Relaxed structures: amorphous Ga30Mg30Al20Zn20 oxide

A learned potential made each cell by melting and quenching, and DFT then relaxed it at 0 K.

A cell of the glass, with its volume free (Al9Ga13Mg13O55Zn9), relaxed in r2SCAN+rVV10:
99
Lattice="10.6226 0 0 0 10.6226 0 0 0 10.6226" pbc="T T T"
Mg 1.36 1.416 0.112
Mg 10.443 4.386 0.12
O 8.915 5.557 0.192
Zn 4.663 10.566 0.241
Al 8.987 0.683 0.297
O 3.69 4.263 0.335
O 0.145 8.114 0.361
Zn 7.104 2.634 0.831
Zn 5.328 5.164 0.858
O 1.316 5.642 0.891
O 9.033 2.346 1.111
O 0.987 3.082 1.1
Mg 7.069 8.612 1.111
Mg 1.583 7.503 1.544
Ga 2.343 4.232 1.561
O 8.285 10.242 1.566
O 5.435 9.58 1.658
O 0.574 0.688 1.901
Zn 8.236 5.679 1.97
O 6.004 1.993 2.212
Ga 10.415 2.33 2.321
O 7.141 7.17 2.41
O 6.145 4.762 2.544
O 2.348 9.07 2.731
Zn 6.478 0.257 2.766
Mg 4.282 8.814 3.076
Al 1.464 10.536 3.13
O 9.411 4.877 3.241
O 4.28 6.801 3.184
O 2.729 4.298 3.311
Zn 9.167 9.934 3.25
Ga 5.974 3.194 3.605
Al 6.019 6.379 3.571
O 1.376 6.749 3.688
Al 2.969 5.919 3.946
O 10.204 2.327 4.083
O 0.194 9.692 4.12
O 5.041 10.289 4.338
O 2.2 0.943 4.381
O 7.666 10.438 4.358
Ga 9.032 3.681 4.609
Mg 10.31 6.033 4.565
Ga 1.45 8.39 4.574
O 7.457 2.793 4.794
O 6.191 7.835 4.792
O 4.804 2.845 4.964
O 6.519 5.327 5.037
Zn 3.017 3.422 5.138
Al 6.405 9.498 5.177
Ga 3.621 0.263 5.353
O 3.002 9.02 5.419
O 9.019 7.267 5.466
Mg 0.623 1.623 5.555
O 3.215 5.506 5.586
O 9.904 4.657 5.935
Ga 7.277 6.756 5.896
Mg 7.901 1.115 5.966
Mg 6.141 3.622 6.291
O 0.98 7.749 6.339
O 1.726 2.937 6.424
O 9.711 1.242 6.634
O 6.727 9.832 6.851
Ga 9.885 7.807 7.017
O 3.875 0.521 7.118
Ga 2.503 8.557 7.151
O 6.648 1.95 7.314
Ga 3.748 5.615 7.287
Ga 9.572 4.765 7.741
O 6.991 6.971 7.67
O 5.066 4.46 7.796
O 3.77 7.407 7.878
O 9.112 9.162 7.909
Mg 5.654 0.39 7.984
O 7.869 4.172 7.967
Al 1.542 3.433 8.072
Zn 9.968 0.28 8.171
O 1.847 9.873 8.219
O 2.392 4.961 8.376
O 9.921 6.509 8.371
Ga 7.255 8.692 8.379
Al 3.058 0.636 8.748
Al 7.308 2.663 8.759
O 10.618 3.749 8.862
Mg 6.561 5.426 8.864
O 2.281 2.213 9.072
O 5.476 9.235 9.22
O 4.706 1.271 9.445
Mg 4.364 3.216 9.408
Al 4.465 7.811 9.531
O 7.811 1.268 9.725
O 10.464 0.338 10.002
O 6.351 3.624 10.004
Zn 2.489 5.941 9.988
O 5.417 6.465 10.105
Ga 9.442 7.215 10.114
O 7.902 8.209 10.069
Mg 1.336 9.329 10.07
O 2.922 7.796 10.449
O 2.722 0.037 10.504

A cell of the glass, with its volume free (Al9Ga13Mg13O55Zn9), relaxed in r2SCAN+rVV10:
99
Lattice="10.4647 0 0 0 10.4647 0 0 0 10.4647" pbc="T T T"
O 1.189 3.605 0.06
O 1.426 0.616 0.444
Mg 0.232 6.923 0.394
O 6.399 5.488 0.507
Al 2.841 3.421 0.644
O 1.724 8.339 0.618
O 9.409 2.352 0.767
O 6.662 8.823 0.861
O 3.482 5.009 0.993
Zn 7.442 2.797 1.122
Mg 0.225 9.469 1.111
Mg 9.982 4.248 1.247
Zn 2.804 6.886 1.158
O 6.07 1.485 1.399
O 8.93 10.338 1.593
Mg 5.335 10.094 1.73
O 0.701 5.711 1.892
Ga 2.224 0.916 2.128
O 2.779 2.629 2.22
Ga 6.956 5.775 2.325
Ga 9.63 1.483 2.422
O 8.108 4.287 2.352
O 3.506 10.151 2.58
O 0.004 8.427 2.816
Mg 8.011 9.044 2.812
O 10.396 3.287 2.962
O 2.684 7.168 3.13
O 0.684 0.608 3.16
Zn 1.674 3.911 3.189
O 5.415 5.313 3.245
O 7.665 7.178 3.222
Ga 0.779 6.852 3.303
Zn 6.318 1.457 3.355
O 6.338 9.98 3.423
O 8.35 1.97 3.784
Ga 3.107 8.893 3.818
Al 8.973 3.693 3.977
Ga 4.092 6.21 4.164
Ga 0.183 9.615 4.287
O 2.748 4.838 4.389
O 8.88 9.635 4.636
Zn 5.972 4.171 4.771
O 10.326 6.388 4.815
O 4.419 8 4.762
O 5.697 2.296 4.962
O 7.875 4.721 4.98
Mg 8.331 6.751 5.009
Mg 6.111 8.914 4.981
O 1.751 9.046 5.076
Zn 8.147 0.782 5.389
O 10.322 3.662 5.482
O 4.81 5.365 5.924
O 3.845 0.142 6.104
Ga 3.162 4.44 6.129
Al 0.272 5.29 6.102
O 7.008 7.654 6.201
O 0.334 0.806 6.397
Ga 5.331 1.176 6.401
O 6.682 10.292 6.376
Zn 2.285 1.049 6.723
Al 10.148 2.42 6.718
Mg 3.056 8.895 6.65
O 8.381 2.277 6.801
Zn 7.989 4.3 6.888
O 1.804 5.35 6.948
O 3.135 2.838 7.019
Ga 5.697 6.706 7.273
O 9.535 5.563 7.352
O 4.027 7.512 7.523
O 9.222 8.901 7.507
Al 7.405 9.094 7.551
Al 0.046 10.094 7.801
O 5.468 2.012 8.016
O 6.791 5.309 7.996
O 1.785 9.757 8.05
O 0.26 2.918 8.261
Al 4.182 3.134 8.442
Mg 2.774 6.369 8.411
Mg 9.671 7.222 8.512
O 6.485 7.989 8.627
Zn 8.076 1.663 8.659
O 4.164 4.873 8.805
Mg 0.375 4.732 8.915
O 9.819 0.59 9.105
O 1.016 6.555 9.135
O 7.229 10.405 9.052
Ga 7.588 4.923 9.626
O 7.269 3.095 9.68
Mg 5.477 1.241 9.898
Mg 2.57 9.666 9.916
Ga 0.333 1.96 9.962
O 3.813 2.464 10.01
Al 5.506 8.497 9.992
O 9.29 5.365 10.142
O 4.515 9.964 10.198
O 4.344 7.217 10.332
O 9.479 8.337 10.26
Al 4.743 5.518 10.371
Ga 8.167 9.613 10.462

A cell of the glass, with its volume free (Al8Ga14Mg14O56Zn9), relaxed in r2SCAN+rVV10:
101
Lattice="10.6066 0 0 0 10.6066 0 0 0 10.6066" pbc="T T T"
O 4.119 5.747 0
O 6.605 3.799 0.112
Al 4.872 4.088 0.122
O 0.297 6.826 0.063
Zn 2.171 0.619 0.195
Ga 5.226 7.325 0.239
O 6.685 0.517 0.349
Mg 8.027 5.087 0.356
O 9.911 4.16 0.452
O 7.035 7.032 0.543
O 9.007 9.097 0.727
O 1.574 2.377 0.782
O 1.691 9.488 0.947
Zn 8.499 0.572 1.035
Ga 0.205 8.513 0.955
O 3.922 1.156 1.114
O 1.943 5.756 1.508
Mg 10.571 5.649 1.734
Ga 5.487 0.377 1.78
O 4.226 3.896 1.777
Ga 8.166 7.626 1.97
O 4.373 7.268 2.117
Zn 0.171 2.663 2.247
O 8.525 5.767 2.234
Mg 3.155 8.989 2.167
Ga 3.189 2.388 2.306
O 9.368 1.406 2.426
Ga 3.559 5.592 2.38
O 10.249 7.664 2.507
O 6.604 1.118 3.079
O 4.679 9.892 3.093
O 10.541 4.387 3.329
O 1.694 2.287 3.377
O 7.351 8.408 3.373
Mg 5.454 8.086 3.572
Al 8.147 1.7 3.652
O 2.009 8.72 3.725
O 7.71 3.38 3.812
Ga 8.774 4.822 3.833
O 4.137 2.237 4.004
O 2.85 5.175 4.035
Al 0.499 7.975 4.026
Mg 5.743 3.508 4.196
O 5.56 5.505 4.266
Al 1.184 4.844 4.513
Mg 5.364 0.734 4.558
O 0.588 6.45 4.881
Mg 8.036 9.41 4.897
O 8.696 0.787 5.064
Ga 2.541 2.253 5.078
O 9.943 8.802 5.128
Zn 3.988 6.148 5.251
Mg 2.874 9.307 5.334
Mg 10.574 0.147 5.38
O 4.534 8.074 5.379
O 1.999 0.507 5.614
O 8.597 5.392 5.626
Zn 6.695 6 5.679
O 5.999 2.303 5.778
O 1.325 3.632 5.768
O 6.4 10.155 5.763
Mg 9.721 6.97 6.078
O 7.132 7.677 6.517
Al 5.686 8.784 6.588
Mg 7.33 1.175 6.653
O 1.907 8.521 6.802
O 3.308 2.469 6.948
O 3.322 5.658 7.065
O 6.118 4.641 7.193
O 10.49 0.42 7.292
Ga 5.116 2.728 7.383
Mg 8.111 4.398 7.405
Mg 1.941 1.148 7.549
O 0.252 6.189 7.514
Ga 1.97 6.86 7.482
Zn 2.044 3.963 7.558
O 4.637 9.501 7.802
O 8.442 2.539 7.891
Zn 0.721 9.433 7.99
O 6.033 1.383 8.326
Ga 4.795 5.423 8.274
Al 9.829 1.604 8.381
Zn 7.265 7.338 8.548
O 0.721 2.495 8.609
O 9.894 8.47 8.774
O 7.309 9.26 8.802
O 8.418 5.757 8.928
O 5.395 7.029 8.853
O 4.47 3.713 9.03
O 2.224 10.457 8.991
Ga 10.047 6.61 9.084
Ga 3.415 9.011 9.067
O 2.466 7.431 9.235
Mg 5.783 10.295 9.318
O 1.777 4.807 9.351
Al 8.784 9.549 9.591
Zn 7.029 2.25 9.699
O 9.27 0.641 9.759
Ga 0.761 3.501 10.172
Al 2.262 6.108 10.426
O 4.547 9.09 10.595

A cell of the glass, with its volume free (Al9Ga13Mg13O55Zn9), relaxed in r2SCAN+rVV10:
99
Lattice="10.7232 0 0 0 10.7232 0 0 0 10.7232" pbc="T T T"
O 2.21 1.044 0.116
Mg 2.897 2.884 0.128
O 0.955 3.698 0.059
O 4.977 2.282 0.185
O 6.288 8.403 0.593
O 7.311 0.186 0.746
Zn 5.362 0.481 0.671
O 9.57 1.501 0.817
Zn 6.558 3.2 0.923
Zn 2.873 10.072 0.937
Zn 0.557 0.658 0.997
Ga 4.643 5.758 1.129
O 9.407 5.399 1.19
Mg 9.782 3.465 1.304
O 6.307 5.08 1.381
Mg 0.157 7.954 1.357
Al 7.635 9.298 1.38
O 3.355 4.438 1.493
Mg 1.256 4.994 1.577
O 1.218 9.562 1.67
O 9.12 8.602 1.826
Ga 5.247 8.628 2.208
O 4.387 10.264 2.184
O 4.247 7.151 2.294
O 7.979 3.141 2.356
Zn 7.94 5.297 2.421
O 1.126 6.684 2.489
Zn 8.904 1.139 2.665
O 0.256 3.855 2.79
O 5.301 2.467 2.944
Al 3.937 3.61 3.034
O 6.858 9.049 3.017
O 0.064 0.898 3.104
O 2.746 2.294 3.16
Zn 4.028 0.918 3.615
Ga 0.967 2.447 3.582
Zn 0.854 9.889 3.571
Al 6.891 2.581 3.691
Mg 8.552 8.016 3.711
O 7.579 0.997 3.992
O 8.276 6.124 4.112
O 4.187 4.827 4.212
Mg 4.032 6.693 4.187
Ga 0.843 6.91 4.235
O 10.438 8.42 4.369
Mg 6.646 10.177 4.653
O 6.785 3.734 4.957
O 2.077 10.542 4.95
O 4.87 0.109 5.133
O 2.456 7.466 5.107
O 5.028 8.096 5.154
O 0.711 2.583 5.418
Al 7.785 5.08 5.439
O 0.712 5.668 5.634
Mg 3.435 9.205 5.596
O 7.771 8.864 5.697
Mg 5.114 4.277 5.925
Ga 1.166 0.907 6.133
Zn 9.781 9.05 6.08
O 3.966 2.689 6.218
Ga 10.709 4.088 6.262
Ga 6.412 7.72 6.253
O 6.579 5.95 6.415
O 8.932 4.26 6.507
O 10.335 0.1 6.686
Ga 4.246 0.961 6.66
Ga 2.18 6.337 6.654
O 3.442 5.05 6.989
O 3.623 9.965 7.405
Al 2.767 3.27 7.451
O 2.234 1.453 7.562
O 9.87 8.026 7.667
O 1.076 3.895 7.783
O 5.531 0.898 8.098
O 6.015 3.968 8.068
O 2.154 7.39 8.09
Mg 7.975 3.803 8.273
O 6.195 8.39 8.308
Al 10.222 0.22 8.442
Mg 8.284 8.599 8.548
Mg 4.481 5.09 8.634
Ga 5.048 9.837 8.56
Ga 0.637 8.097 8.753
O 10.096 1.881 8.966
O 3.593 3.341 9.038
Mg 2.498 0.15 9.05
Ga 5.499 2.507 9.096
O 0.795 9.939 9.109
O 9.487 4.532 9.237
O 8.683 10.409 9.161
Al 0.149 3.449 9.25
O 7.902 6.992 9.631
O 7.404 2.483 9.813
Al 6.24 7.358 9.904
O 4.846 6.326 10.063
O 4.183 10.049 10.144
Ga 9.374 6.065 10.229
Al 8.4 1.085 10.254
O 0.108 7.213 10.286

A cell of the glass, with its volume free (Al9Ga13Mg13O54Zn8), relaxed in r2SCAN+rVV10:
97
Lattice="10.6721 0 0 0 10.6721 0 0 0 10.6721" pbc="T T T"
O 8.005 4.02 0.106
O 0.113 9.006 0.409
O 2.583 3.606 0.478
O 5.494 3.801 0.485
Al 3.991 4.665 0.485
O 9.397 6.611 0.495
Mg 8.751 10.481 0.725
O 7.006 0.85 0.769
O 1.847 0.882 0.962
Zn 1.157 7.503 1.072
O 2.89 8.539 1.13
Mg 7.025 2.717 1.152
O 4.168 5.865 1.74
O 6.683 7.993 1.671
Mg 0.547 4.023 1.842
O 10.287 2.231 2.065
Mg 8.209 6.807 2.074
Zn 2.546 10.029 2.212
Al 1.178 1.575 2.466
O 8.905 10.504 2.647
Mg 3.31 7.437 2.743
O 1.432 6.777 2.848
O 1.937 3.074 2.961
O 9.876 4.944 2.961
O 7.561 2.743 3.117
Zn 5.852 8.946 3.118
Ga 9.049 1.524 3.228
Ga 5.201 5.495 3.235
O 7.06 5.694 3.386
O 3.995 9.363 3.424
O 1.503 0.283 3.592
O 9.13 7.391 3.688
Ga 8.348 4.354 3.799
Ga 0 6.424 3.909
O 4.806 3.924 4.009
Zn 8.941 9.298 4.069
Mg 5.953 2.367 4.345
Ga 3.183 3.031 4.283
O 4.431 6.84 4.263
O 4.225 1.535 4.504
O 7.021 8.988 4.63
Zn 3.338 10.591 4.73
O 9.662 1.607 4.962
Mg 7.482 7.061 4.951
Zn 0.454 0.332 5.315
O 10.355 9.275 5.446
O 8.446 4.278 5.601
O 0.538 5.967 5.662
O 2.037 3.318 5.754
O 6.83 1.829 5.974
Ga 4.316 6.973 6.095
Ga 8.579 2.544 6.223
Al 1.845 4.941 6.33
O 2.182 0.228 6.377
O 8.744 6.966 6.482
Mg 6.423 9.283 6.49
O 3.576 5.332 6.648
O 6.063 7.266 6.565
Ga 9.422 8.682 6.868
O 3.068 8.049 6.966
O 4.794 10.356 6.984
Mg 2.385 2.021 7.197
Al 10.132 6.03 7.243
Ga 5.578 1.425 7.278
Al 3.147 9.773 7.355
O 8.086 9.755 7.371
O 4.213 2.644 7.509
O 9.353 2.147 7.774
Mg 7.262 6.215 7.77
Al 4.462 4.343 7.877
O 1.023 5.099 7.886
O 6.164 4.575 8.123
O 10.494 7.77 8.222
O 9.007 5.402 8.447
Mg 8.427 0.578 8.543
Mg 1.829 7.656 8.567
O 6.564 1.15 8.781
O 2.324 9.608 8.941
O 1.731 2.071 9.034
Mg 10.462 2.384 9.314
O 3.685 4.934 9.364
Ga 1.73 4.783 9.647
O 6.677 6.613 9.765
Ga 6.529 4.761 9.932
O 9.81 0.675 9.962
Ga 9.689 8.03 9.986
O 1.589 6.544 10.137
O 8.157 9.01 10.148
O 5.513 9.38 10.052
Zn 0.857 10.489 10.078
Al 5.84 0.469 10.213
Ga 9.361 5.063 10.189
O 4.163 0.96 10.376
Zn 3.656 9.513 10.387
Al 2.739 1.945 10.486
O 0.166 4.018 10.46
Al 6.656 8.17 10.589

A cell of the glass, with its volume free (Al9Ga13Mg13O55Zn9), relaxed in r2SCAN+rVV10:
99
Lattice="10.5897 0 0 0 10.5897 0 0 0 10.5897" pbc="T T T"
Al 8.518 5.607 0.126
O 8.416 7.339 0.167
O 6.448 1.399 0.312
Mg 8.553 1.309 0.361
O 6.072 9.144 0.41
O 2.365 4.436 0.529
Al 4.73 7.945 0.749
O 1.082 7.422 0.806
O 9.18 9.981 0.77
Al 3.674 3.25 0.885
Ga 1.019 5.608 1.036
Ga 7.756 8.786 1.041
O 3.45 9.1 0.992
O 10.417 2.651 1.211
Ga 1.267 1.496 1.277
O 8.432 4.846 1.637
O 3.005 1.893 1.75
O 5.253 3.426 1.776
Al 6.319 1.958 2.033
O 8.041 2.178 2.116
O 5.227 6.909 2.075
Zn 1.897 8.588 2.131
O 1.134 0.038 2.336
Al 9.216 3.487 2.308
Mg 9.957 9.914 2.609
O 0.435 5.139 2.777
O 7.718 8.629 2.862
Zn 4.953 5.019 3.006
Mg 3.002 0.323 3.123
O 5.963 0.787 3.343
Ga 6.51 7.316 3.342
O 0.059 8.265 3.414
O 2.92 9.042 3.726
O 6.668 5.574 3.822
Zn 1.881 4.531 4.01
Ga 10.468 6.539 3.975
O 9.064 0.087 4.114
O 9.161 3.565 4.11
O 3.674 4.982 4.4
Mg 7.151 9.977 4.368
O 3.435 1.625 4.521
Ga 7.563 4.267 4.645
O 6.047 8.316 4.814
Ga 5.226 1.51 4.888
Zn 9.182 1.74 4.876
O 6.063 3.179 5.017
Ga 2.028 8.198 5.031
O 1.398 6.368 5.071
O 9.127 6.895 5.226
Mg 9.579 8.993 5.202
O 1.314 3.228 5.377
Al 2.713 2.339 5.927
O 0.748 9.105 5.98
Mg 3.021 5.74 6.204
Ga 5.156 7.591 6.182
O 3.342 7.834 6.324
O 8.113 9.801 6.329
O 7.475 4.841 6.431
O 5.292 0.628 6.461
Ga 5.516 4.134 6.575
O 9.031 2.417 6.674
Mg 0.044 3.605 6.722
Al 8.573 6.235 6.741
O 3.733 3.468 6.929
O 5.052 5.889 7.015
O 2.589 1.039 7.147
Mg 3.964 9.964 7.365
O 9.654 5.065 7.554
Al 7.231 9.032 7.617
Mg 8.674 0.766 7.732
O 7.679 7.319 7.743
O 5.505 8.645 7.669
Ga 0.769 9.184 7.783
Zn 4.71 1.846 8.041
O 6.305 3.06 7.958
Ga 8.124 3.64 7.967
O 10.477 0.192 8.09
O 2.242 5.797 8.086
Ga 1.265 1.333 8.384
O 1.058 3.173 8.411
Zn 0.414 6.094 8.564
O 10.393 7.896 8.616
O 2.458 9.158 8.561
Mg 6.135 6.507 8.731
Zn 3.178 7.37 8.72
Mg 2.813 4.11 8.85
O 7.438 10.285 8.881
O 4.536 0.256 9.164
O 8.807 2.462 9.335
O 7.337 4.958 9.514
O 4.233 3.145 9.796
Mg 10.446 3.345 9.941
O 4.625 6.95 9.891
Al 6.055 10.558 9.925
Zn 6.17 3.397 10.007
O 1.606 0.977 10.142
Mg 2.979 10.213 10.136
O 10.272 5.255 10.284
Zn 10.172 8.304 10.469
